Relaxed point defects in SrLaZrAlO6 (R3)

Each is one defect in a periodic cell, named by the atoms that it adds and removes. Nearby atoms may have rearranged, and its site needn't be the most stable one. Unless it was free, the lattice is the bulk crystal's, which may come from another functional.

One O vacancy (Al6La6O35Sr6Zr6, charge +2), loosely relaxed in r2SCAN:
59
Lattice="-2.8038 1.6188 -9.0643 -5.6077 -6.4752 -4.5321 -8.4115 4.8564 0" pbc="T T T"
O -8.806 -3.212 -12.409
O -12.506 -1.152 -12.414
O -15.188 -0.569 -12.435
Al -8.457 -1.757 -11.425
Al -14.031 -1.583 -11.319
O -13.845 -0.011 -10.276
O -9.936 2.171 -10.32
Sr -8.405 -4.853 -10.19
O -9.824 -2.064 -10.16
Sr -11.292 0.026 -10.17
Sr -5.523 -0.015 -10.216
O -12.636 2.679 -10.204
O -7.256 -2.314 -10.114
Zr -11.219 -3.166 -9.09
Zr -5.623 -3.203 -9.086
Zr -8.489 1.733 -8.983
O -9.693 0.365 -8.028
O -6.852 0.905 -7.991
La -5.634 3.141 -8.008
O -6.954 -4.313 -7.912
O -9.64 -3.842 -7.851
O -4.137 0.506 -7.929
O -12.416 1.032 -7.897
La -11.348 3.267 -7.907
O -8.754 3.301 -7.866
La -8.387 -1.706 -7.825
O -11.595 -1.57 -7.838
O -5.863 -1.594 -7.807
Al -11.208 -0.015 -6.817
Al -5.619 -0.01 -6.817
O -10.942 1.563 -5.761
O -5.399 1.614 -5.799
O -8.16 -3.348 -5.654
Sr -11.188 -3.22 -5.694
Sr -5.581 -3.244 -5.701
O -9.94 -0.986 -5.698
O -4.36 -0.936 -5.71
O -7.03 -0.581 -5.65
O -7.215 3.918 -5.693
O -9.876 4.31 -5.698
O -12.624 -0.526 -5.637
Sr -8.4 1.613 -5.593
Zr -8.372 -1.639 -4.472
Zr -11.207 3.233 -4.536
La -11.179 -0.024 -3.507
La -5.576 0.112 -3.548
La -8.447 4.868 -3.472
O -8.772 0.071 -3.362
O -3.102 0.071 -3.376
O -6.918 2.11 -3.409
O -4.143 -2.734 -3.325
O -9.593 2.674 -3.343
O -6.708 -2.047 -3.153
Al -8.391 1.607 -2.274
Al -2.796 1.582 -2.27
O -1.546 0.616 -1.218
O -4.265 0.917 -1.176
O -8.123 3.127 -1.163
Zr -8.379 4.822 -0.048

One O vacancy (Al6La6O35Sr6Zr6), loosely relaxed in r2SCAN:
59
Lattice="-2.8038 1.6188 -9.0643 -5.6077 -6.4752 -4.5321 -8.4115 4.8564 0" pbc="T T T"
O -8.762 -3.184 -12.406
O -12.508 -1.145 -12.418
O -15.181 -0.541 -12.423
Al -14.022 -1.612 -11.327
Al -8.427 -1.635 -11.334
Sr -8.413 -4.847 -10.197
O -7.214 -2.584 -10.211
O -9.885 -2.145 -10.229
O -13.77 -0.072 -10.228
Sr -11.221 0.003 -10.192
Sr -5.608 -0.003 -10.202
O -9.996 2.228 -10.244
O -12.674 2.689 -10.231
Zr -11.215 -3.23 -9.077
Zr -14.016 1.623 -9.074
Zr -8.425 1.623 -9.065
La -8.4 -1.63 -7.973
La -11.231 3.238 -7.97
La -5.614 3.225 -7.967
O -6.901 -4.373 -7.887
O -9.597 -3.812 -7.891
O -11.579 -1.551 -7.874
O -5.917 -1.558 -7.873
O -9.707 0.464 -7.92
O -4.09 0.47 -7.891
O -6.798 1.021 -7.924
O -12.378 1.063 -7.896
O -8.768 3.315 -7.888
Al -11.219 0 -6.798
Al -5.607 -0.005 -6.8
O -8.164 -3.337 -5.675
Sr -11.202 -3.239 -5.667
Sr -5.614 -3.23 -5.662
O -10.016 -0.986 -5.689
O -4.404 -0.98 -5.68
O -12.68 -0.525 -5.68
O -7.075 -0.548 -5.699
O -10.946 1.563 -5.719
O -5.36 1.578 -5.75
O -7.216 3.866 -5.691
O -9.885 4.321 -5.697
Sr -8.408 1.622 -5.648
Zr -8.413 -1.62 -4.547
Zr -11.215 3.242 -4.544
La -11.213 0 -3.451
La -5.599 -0.004 -3.416
O -8.755 0.071 -3.359
O -3.126 0.069 -3.355
O -6.909 2.096 -3.374
O -9.58 2.688 -3.357
La -8.419 4.855 -3.444
O -4.101 -2.757 -3.337
O -6.774 -2.176 -3.344
Al -8.407 1.619 -2.272
Al -2.802 1.612 -2.264
O -1.594 0.617 -1.162
O -4.27 1.037 -1.165
O -8.132 3.156 -1.165
Zr -8.406 4.851 -0.019

One O vacancy (Al6La6O35Sr6Zr6, charge -2), loosely relaxed in r2SCAN:
59
Lattice="-2.8038 1.6188 -9.0643 -5.6077 -6.4752 -4.5321 -8.4115 4.8564 0" pbc="T T T"
Zr -8.418 -4.847 -13.59
O -15.16 -0.555 -12.454
O -8.75 -3.176 -12.372
O -12.507 -1.097 -12.378
Al -8.431 -1.567 -11.29
O -12.747 2.702 -10.293
Sr -8.41 -4.847 -10.186
O -7.236 -2.604 -10.189
O -9.916 -2.119 -10.228
O -13.809 -0.07 -10.231
Sr -11.241 0.023 -10.222
Sr -5.638 -0.004 -10.165
O -10.129 2.315 -10.145
Zr -8.387 1.429 -9.201
Zr -5.614 -3.22 -9.069
Zr -11.197 -3.228 -9.05
La -8.358 -1.549 -7.952
La -11.098 3.181 -8.024
La -5.669 3.228 -7.961
O -9.574 -3.807 -7.877
O -5.872 -1.544 -7.872
O -9.753 0.464 -7.92
O -12.385 1.049 -7.925
O -6.691 1.074 -7.894
O -8.69 3.312 -7.897
O -6.884 -4.345 -7.83
O -11.606 -1.567 -7.831
O -4.02 0.442 -7.85
Al -11.235 -0.001 -6.805
Al -5.573 0.012 -6.8
Al -8.411 4.85 -6.805
O -7.107 -0.549 -5.753
O -10.951 1.577 -5.751
Sr -8.384 1.65 -5.766
O -10.061 -0.98 -5.66
O -12.703 -0.479 -5.67
O -5.337 1.604 -5.749
O -7.221 3.892 -5.657
O -9.9 4.305 -5.745
O -8.185 -3.393 -5.611
Sr -5.635 -3.217 -5.639
O -4.452 -0.97 -5.621
Zr -8.41 -1.625 -4.563
Zr -2.813 -1.61 -4.556
La -11.207 -0.007 -3.451
O -6.771 -2.21 -3.412
La -5.61 0.002 -3.399
O -8.741 0.063 -3.355
O -3.047 0.08 -3.376
O -6.907 2.093 -3.359
O -9.572 2.675 -3.399
La -8.433 4.842 -3.412
O -4.074 -2.769 -3.336
Al -8.426 1.627 -2.283
Al -2.797 1.606 -2.252
O -1.594 0.602 -1.154
O -4.247 0.991 -1.211
O -8.155 3.218 -1.23
Sr -5.593 3.151 -1.1

One O vacancy (Al6La6O35Sr6Zr6, charge -1, atomic moments summing to 0.7 μB), loosely relaxed in r2SCAN:
59
Lattice="-2.8038 1.6188 -9.0643 -5.6077 -6.4752 -4.5321 -8.4115 4.8564 0" pbc="T T T"
O -8.755 -3.172 -12.381
O -12.497 -1.117 -12.389
O -15.163 -0.548 -12.447
Al -8.429 -1.6 -11.314
O -12.726 2.701 -10.271
Sr -8.413 -4.854 -10.191
O -7.239 -2.588 -10.187
O -9.905 -2.124 -10.225
O -13.8 -0.068 -10.235
Sr -11.246 0.008 -10.204
Sr -5.611 -0.001 -10.187
O -10.09 2.283 -10.158
Zr -8.392 1.496 -9.157
Zr -5.612 -3.223 -9.07
La -8.4 -1.601 -7.975
La -11.132 3.191 -8.007
La -5.651 3.23 -7.972
O -6.887 -4.36 -7.851
O -9.579 -3.818 -7.896
O -5.908 -1.552 -7.867
O -4.04 0.437 -7.866
O -9.731 0.455 -7.908
O -12.383 1.05 -7.918
O -6.711 1.069 -7.919
O -8.712 3.311 -7.894
O -11.585 -1.57 -7.843
Al -11.228 -0.005 -6.801
Al -5.591 0.004 -6.803
Al -8.413 4.852 -6.805
O -5.347 1.594 -5.757
O -8.175 -3.334 -5.669
Sr -5.623 -3.219 -5.653
O -10.043 -0.982 -5.657
O -12.696 -0.498 -5.676
O -7.107 -0.543 -5.741
O -10.957 1.57 -5.741
Sr -8.399 1.637 -5.726
O -7.225 3.885 -5.661
O -9.899 4.308 -5.737
O -4.446 -0.968 -5.626
Zr -11.22 3.244 -4.556
Zr -5.61 -6.471 -4.53
Zr -8.405 -1.612 -4.547
Zr -5.603 3.235 -4.531
O -6.763 -2.179 -3.381
La -11.207 -0.001 -3.446
La -5.584 0.009 -3.404
O -3.063 0.069 -3.356
O -6.901 2.08 -3.358
O -9.571 2.674 -3.392
La -8.427 4.847 -3.427
O -4.08 -2.765 -3.332
O -8.749 0.062 -3.343
Al -8.418 1.62 -2.277
Al -2.795 1.614 -2.257
O -4.249 1.033 -1.189
O -8.157 3.203 -1.216
O -1.597 0.626 -1.142
Sr -5.596 3.187 -1.108

One O vacancy (Al6La6O35Sr6Zr6, charge +1, atomic moments summing to 0.4 μB), loosely relaxed in r2SCAN:
59
Lattice="-2.8038 1.6188 -9.0643 -5.6077 -6.4752 -4.5321 -8.4115 4.8564 0" pbc="T T T"
O -8.791 -3.211 -12.406
O -12.511 -1.149 -12.427
O -15.186 -0.556 -12.431
Al -8.443 -1.73 -11.398
Al -14.026 -1.604 -11.328
O -9.975 2.202 -10.275
O -7.234 -2.503 -10.185
O -9.835 -2.087 -10.175
O -13.8 -0.052 -10.246
Sr -11.255 0.012 -10.191
Sr -5.589 -0.008 -10.204
O -12.663 2.685 -10.218
Zr -11.215 -3.201 -9.09
Zr -5.613 -3.221 -9.081
Zr -8.452 1.678 -9.029
O -9.706 0.437 -7.957
La -5.637 3.188 -7.985
O -6.918 -4.359 -7.901
O -9.611 -3.818 -7.881
La -8.395 -1.662 -7.912
O -11.579 -1.556 -7.865
O -5.912 -1.569 -7.852
O -4.111 0.474 -7.91
O -6.819 0.99 -7.933
O -12.393 1.054 -7.897
La -11.285 3.253 -7.942
O -8.762 3.3 -7.881
Al -11.217 -0.007 -6.804
Al -5.61 -0.005 -6.805
O -5.359 1.591 -5.759
O -8.15 -3.325 -5.678
Sr -11.197 -3.223 -5.683
Sr -5.595 -3.233 -5.687
O -9.98 -0.983 -5.697
O -4.387 -0.967 -5.69
O -12.661 -0.532 -5.663
O -7.049 -0.544 -5.662
O -10.951 1.557 -5.726
Sr -2.793 1.613 -5.664
O -7.208 3.886 -5.7
O -9.882 4.303 -5.699
Sr -8.405 1.62 -5.62
Zr -8.392 -1.626 -4.515
Zr -11.216 3.235 -4.536
La -11.19 -0.018 -3.475
La -5.593 0.053 -3.477
La -8.431 4.856 -3.453
O -8.759 0.072 -3.362
O -3.131 0.069 -3.359
O -6.909 2.106 -3.392
O -9.59 2.681 -3.351
O -4.127 -2.749 -3.317
O -6.744 -2.132 -3.262
Al -8.403 1.614 -2.274
Al -2.798 1.606 -2.267
O -1.582 0.614 -1.181
O -4.263 1.027 -1.153
O -8.127 3.139 -1.165
Zr -8.399 4.829 -0.035
